Relaxed point defects in SrBe2As2 (I4/mmm)

Each is one defect in a periodic cell, named by the atoms that it adds and removes. Nearby atoms may have rearranged, and its site needn't be the most stable one. Unless it was free, the lattice is the bulk crystal's, which may come from another functional.

As in place of one Sr atom (As25Be24Sr11, charge -3), loosely relaxed in r2SCAN:
60
Lattice="7.5834 -7.5834 0 9.4793 1.8959 -6.439 9.4793 1.8959 6.439" pbc="T T T"
Sr 13.268 -1.888 -6.396
As 15.13 -3.806 -4.543
As 11.37 -0.037 -4.527
Be 17.13 -0.182 -3.279
Be 14.986 1.952 -3.268
Be 15.133 -5.712 -3.227
Be 11.406 -5.647 -3.239
Be 17.033 -3.872 -3.239
Be 9.527 -3.762 -3.234
Be 13.271 -3.777 -3.199
Be 7.575 -1.868 -3.15
Be 11.388 -1.896 -3.194
Be 15.136 -1.938 -3.19
Be 18.983 -1.932 -3.22
Be 9.458 -0.031 -3.222
Be 13.237 -0.028 -3.179
Be 11.286 1.873 -3.236
Be 5.715 -0.001 -3.147
As 9.497 -5.673 -1.939
As 17.073 -2.004 -1.877
As 20.89 -1.867 -1.869
As 16.691 1.505 -1.872
As 9.425 1.851 -1.858
As 13.157 1.907 -1.878
As 13.246 -5.675 -1.836
As 5.701 -1.882 -1.829
As 9.494 -1.918 -1.832
As 13.272 -1.904 -1.824
Sr 23.021 -3.812 -0.092
Sr 18.942 0.286 -0.075
Sr 7.594 -4.072 0.016
Sr 11.35 -3.806 0.009
Sr 15.185 -3.838 -0.001
Sr 19.052 -3.674 -0.022
Sr 3.508 0.023 0.022
Sr 11.32 0.029 -0.022
Sr 7.495 -0.088 0.143
Sr 15.087 -0.089 0.126
As 13.261 -1.899 1.748
As 17.109 -1.811 1.822
As 13.355 1.941 1.825
As 9.443 -5.708 1.892
As 13.241 -5.669 1.883
As 17.111 -5.649 1.867
As 5.652 -1.939 1.893
As 9.5 -1.915 1.889
As 20.882 -1.865 1.858
As 17.027 1.858 1.95
Be 15.169 -1.743 3.105
Be 13.411 -0.012 3.113
Be 11.333 -5.662 3.206
Be 13.258 -3.741 3.157
Be 17.083 -3.662 3.173
Be 11.441 -1.913 3.17
Be 11.502 1.906 3.176
Be 15.58 -5.506 3.543
Be 9.634 0.355 3.521
As 15.13 -3.517 4.435
As 11.64 -0.046 4.449
As 8.802 1.223 5.42

As in place of one Sr atom (As25Be24Sr11, charge -2, atomic moments summing to 0.5 μB), loosely relaxed in r2SCAN:
60
Lattice="7.5834 -7.5834 0 9.4793 1.8959 -6.439 9.4793 1.8959 6.439" pbc="T T T"
Sr 13.269 -1.894 -6.386
As 15.135 -3.79 -4.53
As 11.368 -0.026 -4.518
Be 17.06 -0.131 -3.26
Be 15.146 -5.696 -3.219
Be 11.395 -5.648 -3.233
Be 9.513 -3.769 -3.219
Be 13.268 -3.775 -3.185
Be 17.052 -3.832 -3.237
Be 7.567 -1.879 -3.155
Be 11.388 -1.889 -3.179
Be 15.135 -1.913 -3.188
Be 18.985 -1.89 -3.172
Be 5.702 -0.007 -3.159
Be 9.467 -0.017 -3.211
Be 13.248 -0.024 -3.184
Be 11.318 1.902 -3.248
As 9.491 -5.683 -1.932
As 17.067 -1.96 -1.863
As 9.453 1.879 -1.877
As 13.214 1.914 -1.888
As 13.245 -5.686 -1.834
As 5.666 -1.91 -1.837
As 9.479 -1.919 -1.818
As 13.276 -1.898 -1.813
As 20.892 -1.864 -1.835
As 16.686 1.548 -1.785
Sr 11.343 0.045 -0.059
Sr 7.582 -4.08 -0.001
Sr 11.363 -3.796 0.016
Sr 15.194 -3.822 -0.028
Sr 23.038 -3.813 0.003
Sr 19.049 -3.692 -0.038
Sr 3.516 0.035 0.04
Sr 18.935 0.237 0.018
Sr 7.491 -0.081 0.053
Sr 15.084 -0.098 0.167
As 17.131 -5.618 1.792
As 13.232 -1.897 1.808
As 13.339 1.94 1.831
As 13.293 -5.66 1.893
As 9.478 -5.646 1.904
As 5.65 -1.927 1.869
As 20.872 -1.859 1.873
As 9.472 -1.838 1.942
As 17.083 -1.837 1.854
As 17.035 1.868 1.955
Be 15.147 -1.81 3.143
Be 5.556 0.044 3.138
Be 13.389 0.01 3.119
Be 11.373 -5.644 3.224
Be 13.255 -3.75 3.2
Be 17.077 -3.709 3.186
Be 11.413 -1.91 3.231
Be 9.639 0.19 3.218
Be 11.474 1.921 3.161
Be 15.471 -5.602 3.371
As 15.141 -3.642 4.475
As 11.558 -0.006 4.485
As 8.961 1.176 5.253

As in place of one Sr atom (As25Be24Sr11, charge -4, atomic moments summing to 0.5 μB), loosely relaxed in r2SCAN:
60
Lattice="7.5834 -7.5834 0 9.4793 1.8959 -6.439 9.4793 1.8959 6.439" pbc="T T T"
As 15.106 -3.736 -4.388
As 11.409 -0.047 -4.383
Be 15.151 -5.687 -3.174
Be 17.06 -3.771 -3.17
Be 9.474 -0.017 -3.158
Be 11.392 1.894 -3.16
Be 13.237 -3.748 -3.127
Be 20.916 -3.726 -3.128
Be 7.521 -1.961 -3.133
Be 11.407 -1.919 -3.123
Be 15.122 -1.86 -3.128
Be 19.028 -1.837 -3.121
Be 5.624 -0.069 -3.125
Be 13.29 -0.037 -3.13
As 9.543 -5.636 -2.076
As 17.011 1.836 -2.081
As 13.221 -5.709 -1.829
As 17.064 -5.681 -1.822
As 5.605 -1.998 -1.848
As 9.464 -1.953 -1.821
As 17.089 -1.834 -1.829
As 20.962 -1.809 -1.841
As 13.332 1.911 -1.826
As 13.278 -1.896 -1.735
Sr 7.568 -4.501 -0.009
Sr 11.316 -3.832 -0.003
Sr 15.215 -3.823 -0.002
Sr 23.473 -3.786 -0.015
Sr 19.139 -3.598 -0.009
Sr 7.405 -0.203 -0.007
Sr 3.082 0.003 0.002
Sr 11.328 0.028 -0.013
Sr 15.222 0.041 -0.011
Sr 18.952 0.709 -0.003
As 18.948 3.789 -0.004
As 13.268 -1.901 1.718
As 13.211 -5.707 1.812
As 5.582 -1.984 1.826
As 9.456 -1.963 1.811
As 17.079 -1.843 1.806
As 20.938 -1.797 1.83
As 9.477 1.887 1.806
As 13.323 1.913 1.81
As 9.534 -5.633 2.065
As 17.002 1.838 2.059
Be 15.151 -5.69 3.146
Be 13.255 -3.758 3.115
Be 17.069 -3.779 3.143
Be 20.92 -3.728 3.106
Be 7.517 -1.959 3.103
Be 11.423 -1.934 3.109
Be 15.137 -1.878 3.107
Be 19.022 -1.835 3.118
Be 5.628 -0.068 3.114
Be 13.306 -0.048 3.107
Be 9.483 -0.025 3.151
Be 11.393 1.89 3.154
As 15.134 -3.749 4.367
As 11.437 -0.06 4.37
Sr 13.279 -1.902 6.434

As in place of one Be atom (As25Be23Sr12, charge +3), relaxed in r2SCAN:
60
Lattice="7.5834 -7.5834 0 9.4793 1.8959 -6.439 9.4793 1.8959 6.439" pbc="T T T"
As 15.099 -3.774 -4.59
As 11.409 0.013 -4.607
Be 9.496 0.004 -3.345
Be 15.045 -5.815 -3.216
Be 11.407 -5.673 -3.198
As 17.066 -3.791 -3.217
Be 9.527 -3.747 -3.218
Be 7.601 -1.864 -3.243
Be 11.414 -1.858 -3.22
Be 15.04 -1.754 -3.244
Be 5.69 0.001 -3.222
Be 13.275 0.005 -3.219
Be 11.514 1.766 -3.202
Be 15.135 1.867 -3.221
Be 13.277 -3.776 -3.096
Be 20.848 -3.799 -3.058
As 9.493 -5.655 -1.867
As 5.718 -1.894 -1.905
As 9.499 -1.795 -1.9
As 17.065 -1.804 -1.884
As 17.063 1.774 -1.905
As 13.303 -5.702 -1.824
As 13.293 -1.857 -1.832
As 20.838 -1.873 -1.811
As 9.501 1.832 -1.845
As 13.281 1.858 -1.817
Sr 7.592 -3.757 -0.158
Sr 22.724 -3.849 -0.078
Sr 11.385 -3.734 -0.104
Sr 3.787 -0.033 -0.12
Sr 7.535 -0.02 0.077
Sr 11.422 -0.008 0.115
Sr 15.127 0.012 0.114
Sr 19.024 0.017 0.106
Sr 15.122 -3.802 0.16
Sr 19.003 -3.8 0.158
As 5.639 -1.887 1.811
As 9.499 -1.914 1.804
As 17.048 1.924 1.822
As 9.558 -5.695 1.876
As 13.144 -5.692 1.9
As 13.26 -1.912 1.898
As 17.089 -1.887 1.865
As 20.949 -1.885 1.901
As 9.437 1.88 1.882
As 13.268 1.918 1.901
Be 7.574 -1.897 3.046
Be 15.115 -5.74 3.215
Be 13.232 -3.801 3.242
Be 17.063 -3.793 3.22
Be 9.609 -3.655 3.218
Be 11.372 -1.898 3.219
Be 15.176 -1.901 3.208
Be 9.474 -0.039 3.196
Be 13.277 0.005 3.218
Be 11.372 1.905 3.229
As 11.366 -0.005 4.54
As 15.156 -3.831 4.557
Sr 13.245 -1.846 6.321
Sr 9.489 1.844 6.279

As in place of one Be atom (As25Be23Sr12, charge +1), relaxed in r2SCAN:
60
Lattice="7.5834 -7.5834 0 9.4793 1.8959 -6.439 9.4793 1.8959 6.439" pbc="T T T"
As 14.961 -3.788 -4.6
As 11.396 -0.028 -4.599
Be 9.482 -0.081 -3.306
Be 15.065 -5.792 -3.22
Be 11.372 -5.693 -3.21
As 17.062 -3.797 -3.221
Be 20.927 -3.791 -3.155
Be 11.366 -1.908 -3.221
Be 15.059 -1.787 -3.208
Be 13.275 0.005 -3.221
Be 11.477 1.786 -3.236
Be 13.197 -3.787 -3.128
As 9.484 -5.696 -1.869
As 5.701 -1.884 -1.885
As 9.475 -1.906 -1.892
As 13.285 1.89 -1.854
As 17.076 1.913 -1.894
As 13.266 -5.696 -1.837
As 13.25 -1.865 -1.841
As 20.871 -1.888 -1.844
As 17.07 -1.708 -1.818
As 9.487 1.691 -1.837
Sr 7.596 -3.76 -0.072
Sr 11.39 -3.762 -0.054
Sr 22.744 -3.813 -0.065
Sr 3.814 -0.016 -0.06
Sr 15.138 -3.785 0.067
Sr 18.987 -3.789 0.081
Sr 7.567 -0.018 0.067
Sr 11.394 -0.008 0.06
Sr 15.152 0.019 0.06
Sr 18.992 0.016 0.056
As 9.655 -5.687 1.809
As 9.486 -1.882 1.841
As 17.05 1.884 1.836
As 13.277 -5.681 1.89
As 17.069 -5.669 1.861
As 5.67 -1.881 1.851
As 13.264 -1.908 1.887
As 17.05 -1.898 1.862
As 20.85 -1.912 1.888
As 13.274 1.9 1.88
Be 15.19 -5.66 3.218
Be 13.284 -3.791 3.235
Be 17.067 -3.786 3.216
Be 9.578 -3.681 3.22
Be 11.379 -1.894 3.218
Be 15.168 -1.888 3.222
Be 18.943 -1.916 3.218
Be 7.584 -1.82 3.151
Be 5.695 0.011 3.218
Be 9.481 0.015 3.199
Be 13.274 0.001 3.216
Be 17.059 -0.006 3.204
Be 11.38 1.893 3.214
Be 15.167 1.896 3.216
As 11.372 -0.004 4.55
As 15.193 -3.774 4.574
Sr 13.26 -1.878 6.379
Sr 9.476 1.863 6.371

As in place of one Be atom (As25Be23Sr12, charge +2, atomic moments summing to 0.5 μB), relaxed in r2SCAN:
60
Lattice="7.5834 -7.5834 0 9.4793 1.8959 -6.439 9.4793 1.8959 6.439" pbc="T T T"
As 15.03 -3.782 -4.598
As 11.401 -0.007 -4.603
Be 9.488 -0.034 -3.324
Be 15.054 -5.803 -3.219
Be 11.39 -5.683 -3.203
Be 9.496 -3.777 -3.22
As 17.064 -3.793 -3.219
Be 11.391 -1.882 -3.219
Be 15.051 -1.772 -3.224
Be 5.688 0 -3.22
Be 13.274 0.004 -3.22
Be 11.494 1.777 -3.22
Be 15.155 1.887 -3.221
Be 13.241 -3.782 -3.113
Be 20.885 -3.795 -3.11
As 9.489 -5.674 -1.866
As 5.71 -1.889 -1.893
As 9.486 -1.847 -1.895
As 17.069 1.844 -1.897
As 13.285 -5.698 -1.83
As 13.272 -1.861 -1.837
As 20.856 -1.88 -1.829
As 17.07 -1.762 -1.844
As 9.494 1.763 -1.839
As 13.281 1.874 -1.837
Sr 7.587 -3.761 -0.125
Sr 22.739 -3.83 -0.071
Sr 11.384 -3.743 -0.078
Sr 3.802 -0.034 -0.091
Sr 15.139 -3.786 0.118
Sr 18.986 -3.785 0.124
Sr 7.546 -0.019 0.07
Sr 11.414 -0.017 0.089
Sr 15.139 0.007 0.086
Sr 19.001 0.005 0.077
As 9.605 -5.689 1.836
As 5.656 -1.887 1.834
As 9.49 -1.899 1.825
As 17.047 1.903 1.83
As 13.212 -5.689 1.893
As 17.045 -5.686 1.871
As 13.261 -1.909 1.89
As 17.07 -1.892 1.863
As 20.901 -1.897 1.895
As 13.271 1.909 1.891
Be 7.578 -1.863 3.104
Be 15.151 -5.701 3.218
Be 13.259 -3.795 3.236
Be 17.065 -3.789 3.218
Be 9.594 -3.67 3.22
Be 11.375 -1.895 3.218
Be 15.172 -1.894 3.214
Be 9.477 -0.012 3.199
Be 13.275 0.003 3.219
Be 17.069 0.013 3.201
Be 11.375 1.899 3.223
As 11.369 -0.005 4.548
As 15.175 -3.801 4.565
Sr 13.262 -1.853 6.347
Sr 9.484 1.866 6.317

Sr in place of one As atom (As23Be24Sr13, charge +3), loosely relaxed in r2SCAN:
60
Lattice="7.5834 -7.5834 0 9.4793 1.8959 -6.439 9.4793 1.8959 6.439" pbc="T T T"
As 15.074 -3.703 -4.768
As 11.446 -0.072 -4.768
As 11.481 -3.68 -4.397
As 15.054 -0.109 -4.404
Be 15.205 -5.671 -3.711
Be 17.04 -3.806 -3.718
Be 9.474 0.013 -3.724
Be 11.392 1.895 -3.731
Be 11.583 -5.632 -3.172
Be 20.717 -3.81 -3.171
Be 9.529 -3.587 -3.175
Be 18.947 -2.035 -3.161
Be 7.606 -1.752 -3.169
Be 17.006 -0.204 -3.175
Be 5.833 0.017 -3.159
Be 14.968 1.844 -3.181
Be 13.412 -3.766 -3.127
Be 15.145 -2.032 -3.132
Be 11.403 -1.757 -3.127
Be 13.14 -0.025 -3.13
As 9.56 -5.614 -1.966
As 16.997 1.821 -1.963
As 9.492 -1.42 -1.856
As 12.809 1.889 -1.855
As 13.738 -5.682 -1.844
As 17.064 -2.351 -1.843
As 5.734 -1.862 -1.801
As 13.279 -1.895 -1.775
As 20.825 -1.939 -1.797
Sr 9.521 1.893 -1.417
Sr 7.596 -3.817 -0.107
Sr 11.373 -3.807 -0.144
Sr 22.758 -3.804 -0.101
Sr 3.778 0.012 -0.139
Sr 15.178 0.012 -0.142
Sr 18.951 0.014 -0.128
Sr 14.975 -3.601 0.399
Sr 7.375 -0.204 0.442
Sr 11.572 -0.195 0.408
Sr 19.174 -3.588 0.458
As 17.053 -5.687 1.702
As 9.53 -5.62 1.668
As 16.99 1.837 1.667
As 13.124 -5.727 1.932
As 9.436 -2.033 1.934
As 17.094 -1.754 1.934
As 13.401 1.935 1.937
As 13.262 -1.898 2.066
Be 15.111 -5.737 3.137
Be 17.107 -3.742 3.137
Be 9.434 -0.049 3.137
Be 11.417 1.938 3.138
Be 13.233 -3.845 3.312
Be 11.323 -1.941 3.31
Be 15.214 -1.86 3.313
Be 13.314 0.046 3.309
As 15.255 -3.876 4.491
As 11.301 0.079 4.488
Sr 13.26 -1.886 6.321
Sr 9.488 1.892 6.406

Sr in place of one As atom (As23Be24Sr13, charge +5), loosely relaxed in r2SCAN:
60
Lattice="7.5834 -7.5834 0 9.4793 1.8959 -6.439 9.4793 1.8959 6.439" pbc="T T T"
As 15.152 -3.776 -4.572
As 11.395 -0.021 -4.578
Be 14.579 -5.68 -3.684
Be 17.056 -3.204 -3.684
Be 9.496 -0.558 -3.675
Be 11.937 1.878 -3.676
Be 11.506 -5.631 -3.191
Be 9.536 -3.66 -3.195
Be 17.005 -0.134 -3.193
Be 15.033 1.839 -3.198
Be 13.32 -3.705 -3.054
Be 20.807 -3.744 -3.116
Be 19.017 -1.951 -3.104
Be 15.084 -1.94 -3.054
Be 7.537 -1.847 -3.109
Be 11.458 -1.848 -3.054
Be 5.746 -0.054 -3.099
Be 13.225 -0.081 -3.054
Sr 17.046 -5.665 -2.02
As 9.539 -5.639 -1.946
As 17.02 1.84 -1.946
As 13.561 -5.683 -1.76
As 17.067 -2.179 -1.763
As 5.699 -1.894 -1.773
As 20.859 -1.903 -1.775
As 9.49 -1.605 -1.769
As 12.987 1.894 -1.773
As 13.278 -1.896 -1.682
Sr 7.607 -3.793 -0.245
Sr 22.752 -3.814 -0.242
Sr 3.772 0.013 -0.236
Sr 18.952 0.013 -0.232
Sr 11.363 -3.809 0
Sr 15.191 0.02 -0.005
Sr 15.016 -3.638 0.403
Sr 19.144 -3.615 0.42
Sr 7.41 -0.192 0.416
Sr 11.518 -0.141 0.373
As 9.48 1.892 1.655
As 9.463 -5.706 1.85
As 13.145 -5.724 1.933
As 9.438 -2.027 1.934
As 17.093 -1.773 1.936
As 13.397 1.934 1.935
As 17.074 1.907 1.852
As 5.578 -2.002 2.01
As 13.259 -1.89 2.036
As 20.96 -1.791 2.012
Be 15.15 -5.722 3.129
Be 17.094 -3.775 3.128
Be 9.445 -0.033 3.138
Be 11.408 1.929 3.137
Be 13.252 -3.814 3.298
Be 11.345 -1.915 3.299
Be 15.188 -1.876 3.298
Be 13.291 0.028 3.298
As 15.243 -3.863 4.51
As 11.308 0.073 4.52
Sr 13.273 -1.893 6.409
Sr 9.486 1.881 6.392

Sr in place of one As atom (As23Be24Sr13, charge +4, atomic moments summing to 0.4 μB), loosely relaxed in r2SCAN:
60
Lattice="7.5834 -7.5834 0 9.4793 1.8959 -6.439 9.4793 1.8959 6.439" pbc="T T T"
As 15.122 -3.752 -4.632
As 11.406 -0.035 -4.606
Be 14.595 -5.671 -3.715
Be 17.048 -3.223 -3.714
Be 9.497 -0.551 -3.681
Be 11.929 1.88 -3.686
Be 11.512 -5.643 -3.172
Be 9.517 -3.665 -3.173
Be 17.017 -0.142 -3.171
Be 15.037 1.856 -3.178
Be 20.805 -3.764 -3.117
Be 13.327 -3.73 -3.082
Be 18.995 -1.958 -3.116
Be 15.112 -1.948 -3.083
Be 7.556 -1.846 -3.108
Be 11.439 -1.846 -3.067
Be 13.225 -0.062 -3.068
Be 5.753 -0.037 -3.108
Sr 17.04 -5.656 -2.003
As 9.526 -5.654 -1.944
As 17.034 1.855 -1.945
As 13.574 -5.686 -1.756
As 17.068 -2.195 -1.756
As 5.702 -1.892 -1.776
As 20.855 -1.907 -1.781
As 9.49 -1.606 -1.752
As 12.986 1.892 -1.756
As 13.285 -1.902 -1.715
Sr 7.599 -3.814 -0.165
Sr 22.767 -3.805 -0.176
Sr 3.782 0.026 -0.186
Sr 18.934 0.002 -0.19
Sr 11.346 -3.818 -0.02
Sr 15.202 0.032 -0.025
Sr 15.03 -3.647 0.386
Sr 19.123 -3.622 0.408
Sr 7.417 -0.163 0.405
Sr 11.52 -0.14 0.358
As 9.481 1.894 1.642
As 9.486 -5.694 1.82
As 17.066 1.887 1.827
As 13.147 -5.716 1.936
As 9.44 -2.018 1.943
As 17.087 -1.773 1.941
As 13.39 1.93 1.945
As 5.592 -1.982 2.027
As 13.257 -1.888 2.033
As 20.937 -1.802 2.028
Be 15.152 -5.717 3.127
Be 17.091 -3.777 3.125
Be 9.453 -0.029 3.136
Be 11.403 1.921 3.138
Be 13.254 -3.813 3.301
Be 11.343 -1.917 3.302
Be 15.186 -1.876 3.305
Be 13.292 0.028 3.303
As 15.244 -3.864 4.508
As 11.308 0.07 4.518
Sr 17.054 -5.682 6.41
Sr 13.27 -1.888 6.416

Be in place of one As atom (As23Be25Sr12, charge +1), relaxed in r2SCAN:
60
Lattice="7.5834 -7.5834 0 9.4793 1.8959 -6.439 9.4793 1.8959 6.439" pbc="T T T"
As 14.962 -3.618 -4.684
As 11.534 -0.183 -4.661
As 7.801 0.22 -4.35
As 18.65 -4.09 -4.248
Be 11.37 -5.702 -3.183
Be 15.069 -5.325 -3.19
Be 9.463 -3.802 -3.18
Be 13.181 -3.764 -3.229
Be 16.632 -3.623 -3.188
Be 11.408 -1.979 -3.226
Be 7.654 -1.818 -3.15
Be 15.113 -1.81 -3.239
Be 9.827 -0.103 -3.172
Be 13.356 -0.056 -3.239
Be 17.063 -0.001 -3.199
Be 5.768 0.065 -3.152
Be 11.546 1.485 -3.161
Be 15.182 1.887 -3.199
Be 20.761 -3.882 -3.124
Be 18.867 -1.991 -3.123
Be 17.153 -5.583 -2.76
As 9.457 -5.716 -1.852
As 5.715 -1.88 -1.873
As 13.275 -1.902 -1.856
As 20.829 -1.93 -1.86
As 17.092 1.913 -1.884
As 13.273 -5.639 -1.816
As 9.539 -1.898 -1.812
As 16.985 -1.87 -1.797
As 13.31 1.817 -1.799
Sr 7.543 -3.817 0.026
Sr 11.373 -3.79 0.002
Sr 15.137 -3.758 -0.01
Sr 18.979 -3.782 0.003
Sr 22.764 -3.784 0.042
Sr 3.77 -0.041 0.013
Sr 7.563 -0.033 -0.006
Sr 11.414 -0.045 -0.002
Sr 18.965 0.006 0.027
Sr 15.184 0.018 0.057
As 9.461 1.887 1.752
As 13.145 -5.711 1.883
As 9.456 -2.018 1.888
As 20.786 -1.954 1.893
As 5.727 -1.853 1.87
As 13.259 -1.909 1.87
As 17.069 -1.821 1.893
As 13.338 1.904 1.896
Be 15.118 -5.7 3.161
Be 13.234 -3.813 3.199
Be 17.061 -3.774 3.173
Be 11.36 -1.94 3.198
Be 15.169 -1.881 3.204
Be 9.474 -0.04 3.168
Be 13.293 -0.004 3.2
Be 11.379 1.893 3.184
As 15.176 -3.818 4.498
As 11.363 0 4.5
Sr 13.267 -1.885 6.259
Sr 9.459 1.878 6.388

Be in place of one As atom (As23Be25Sr12, charge +3), relaxed in r2SCAN:
60
Lattice="7.5834 -7.5834 0 9.4793 1.8959 -6.439 9.4793 1.8959 6.439" pbc="T T T"
As 15.236 -3.863 -4.541
As 11.267 0.109 -4.479
Be 9.598 1.873 -3.844
Be 11.461 -5.638 -3.203
Be 13.308 -3.791 -3.154
Be 9.514 -3.722 -3.203
Be 15.162 -1.924 -3.156
Be 17.013 -0.079 -3.215
Be 15.114 1.854 -3.217
Be 15.133 -5.66 -3.121
Be 20.83 -3.844 -3.124
Be 16.99 -3.673 -3.125
Be 7.631 -1.856 -3.142
Be 11.355 -1.861 -3.124
Be 18.89 -1.939 -3.122
Be 9.445 -0.154 -3.124
Be 13.256 0.009 -3.126
Be 5.739 0.056 -3.139
Be 11.645 1.887 -3.148
As 9.527 -5.643 -1.909
As 17.028 1.85 -1.924
As 13.367 -5.665 -1.764
As 5.719 -1.868 -1.85
As 13.272 -1.891 -1.835
As 20.828 -1.929 -1.843
As 17.032 -1.959 -1.746
As 9.491 -1.838 -1.737
As 13.258 1.879 -1.722
Sr 7.562 -3.812 0.02
Sr 11.363 -3.799 0.013
Sr 22.781 -3.763 0.048
Sr 3.754 -0.02 -0.037
Sr 15.179 0.001 0.044
Sr 18.967 0.043 -0.004
Sr 15.112 -3.731 0.146
Sr 7.503 -0.068 0.15
Sr 11.433 -0.051 0.148
Sr 19.017 -3.717 0.157
As 9.471 1.895 1.787
As 13.161 -5.732 1.895
As 5.599 -1.964 1.906
As 9.433 -2 1.906
As 13.255 -1.894 1.901
As 17.098 -1.804 1.904
As 20.913 -1.809 1.919
As 13.353 1.939 1.913
As 17.161 1.996 1.921
As 9.346 -5.815 1.959
Be 15.104 -5.711 3.154
Be 13.22 -3.809 3.218
Be 17.082 -3.739 3.162
Be 11.354 -1.946 3.229
Be 15.176 -1.851 3.221
Be 9.463 -0.053 3.17
Be 13.313 0.014 3.231
Be 11.414 1.911 3.178
As 15.158 -3.786 4.495
As 11.38 -0.006 4.517
Sr 17.036 -5.678 5.962
Sr 13.28 -1.896 6.35

Be in place of one As atom (As23Be25Sr12, charge -1), loosely relaxed in r2SCAN:
60
Lattice="7.5834 -7.5834 0 9.4793 1.8959 -6.439 9.4793 1.8959 6.439" pbc="T T T"
Sr 9.485 1.884 -6.256
As 15.115 -3.744 -4.632
As 11.148 0.226 -4.161
Be 13.268 -3.78 -3.267
Be 15.156 -1.89 -3.271
Be 15.363 -5.722 -3.226
Be 17.105 -3.985 -3.229
Be 11.309 -1.882 -3.134
Be 13.259 0.067 -3.137
Be 9.167 -0.151 -2.979
Be 11.524 2.214 -2.981
Be 9.655 1.725 -2.207
As 9.479 -5.738 -1.892
As 13.314 -5.684 -1.919
As 5.678 -1.908 -1.885
As 13.287 -1.904 -1.874
As 17.064 -1.934 -1.92
As 20.871 -1.879 -1.883
As 17.118 1.905 -1.886
As 9.407 -2.084 -1.824
As 13.463 1.971 -1.824
Sr 11.325 0.061 -0.266
Sr 15.174 -3.806 -0.083
Sr 18.98 -3.832 -0.096
Sr 7.628 -0.031 -0.097
Sr 11.413 -3.781 0.016
Sr 15.142 -0.028 0.009
Sr 18.92 -0.004 0.013
Sr 3.797 0.056 0.008
Sr 7.544 -3.833 0.101
Sr 22.802 -3.769 0.097
As 13.308 -5.665 1.839
As 17.054 -5.681 1.806
As 17.037 -1.932 1.834
As 9.548 -5.613 1.854
As 5.619 -1.857 1.857
As 13.256 -1.884 1.865
As 9.473 -1.841 1.861
As 20.814 -1.828 1.858
As 16.987 1.829 1.862
As 13.217 1.895 1.859
Be 11.454 -5.654 3.202
Be 15.2 -5.687 3.194
Be 13.299 -3.78 3.209
Be 17.063 -3.818 3.19
Be 20.845 -3.787 3.201
Be 9.489 -3.73 3.191
Be 18.924 -1.985 3.191
Be 7.579 -1.882 3.203
Be 11.372 -1.881 3.222
Be 15.158 -1.923 3.207
Be 17.027 -0.074 3.201
Be 5.777 0.037 3.195
Be 9.504 0.033 3.203
Be 13.257 0.004 3.222
Be 11.349 1.87 3.2
Be 15.106 1.885 3.193
As 15.193 -3.809 4.562
As 11.383 -0.002 4.606
Sr 13.301 -1.915 6.38

Be in place of one As atom (As23Be25Sr12, charge -3), loosely relaxed in r2SCAN:
60
Lattice="7.5834 -7.5834 0 9.4793 1.8959 -6.439 9.4793 1.8959 6.439" pbc="T T T"
Sr 9.477 1.889 -6.189
As 15.125 -3.76 -4.571
As 11.393 -0.025 -4.56
Be 13.237 -3.814 -3.268
Be 11.352 -1.929 -3.259
Be 15.19 -1.863 -3.268
Be 13.299 0.029 -3.253
Be 15.383 -5.672 -3.041
Be 17.054 -4.002 -3.032
Be 9.484 0.221 -3.044
Be 11.163 1.896 -3.041
As 13.209 -5.697 -1.917
As 9.477 -1.973 -1.908
As 5.685 -1.903 -1.898
As 13.278 -1.897 -1.916
As 20.872 -1.885 -1.897
As 17.076 -1.817 -1.91
As 13.36 1.908 -1.901
As 17.117 1.937 -1.854
As 9.453 -5.728 -1.847
Be 9.485 1.897 -1.833
Sr 15.236 -3.863 -0.181
Sr 18.888 -3.852 -0.191
Sr 7.627 0.058 -0.198
Sr 11.301 0.09 -0.21
Sr 3.807 -3.794 -0.004
Sr 11.413 -3.765 -0.007
Sr 15.137 -0.026 -0.002
Sr 7.6 -3.806 0.08
Sr 22.78 -3.824 0.077
Sr 3.787 0.014 0.091
Sr 18.941 0.032 0.091
As 20.8 -1.939 1.84
As 5.719 -1.848 1.845
As 9.498 -1.845 1.847
As 13.21 1.873 1.849
As 9.495 -5.659 1.887
As 13.312 -5.667 1.853
As 17.037 -1.95 1.856
As 13.27 -1.899 1.85
As 9.476 1.893 1.862
As 17.021 1.866 1.875
Be 11.405 -5.689 3.185
Be 15.21 -5.673 3.224
Be 9.476 -3.755 3.181
Be 13.296 -3.783 3.202
Be 17.054 -3.833 3.227
Be 20.798 -3.827 3.206
Be 18.928 -1.967 3.214
Be 11.386 -1.878 3.201
Be 15.16 -1.917 3.206
Be 7.616 -1.831 3.21
Be 5.763 0.034 3.215
Be 9.509 0.035 3.219
Be 13.257 -0.009 3.202
Be 17.066 -0.031 3.18
Be 11.343 1.87 3.22
Be 15.129 1.898 3.176
As 15.172 -3.787 4.586
As 11.394 -0.009 4.585
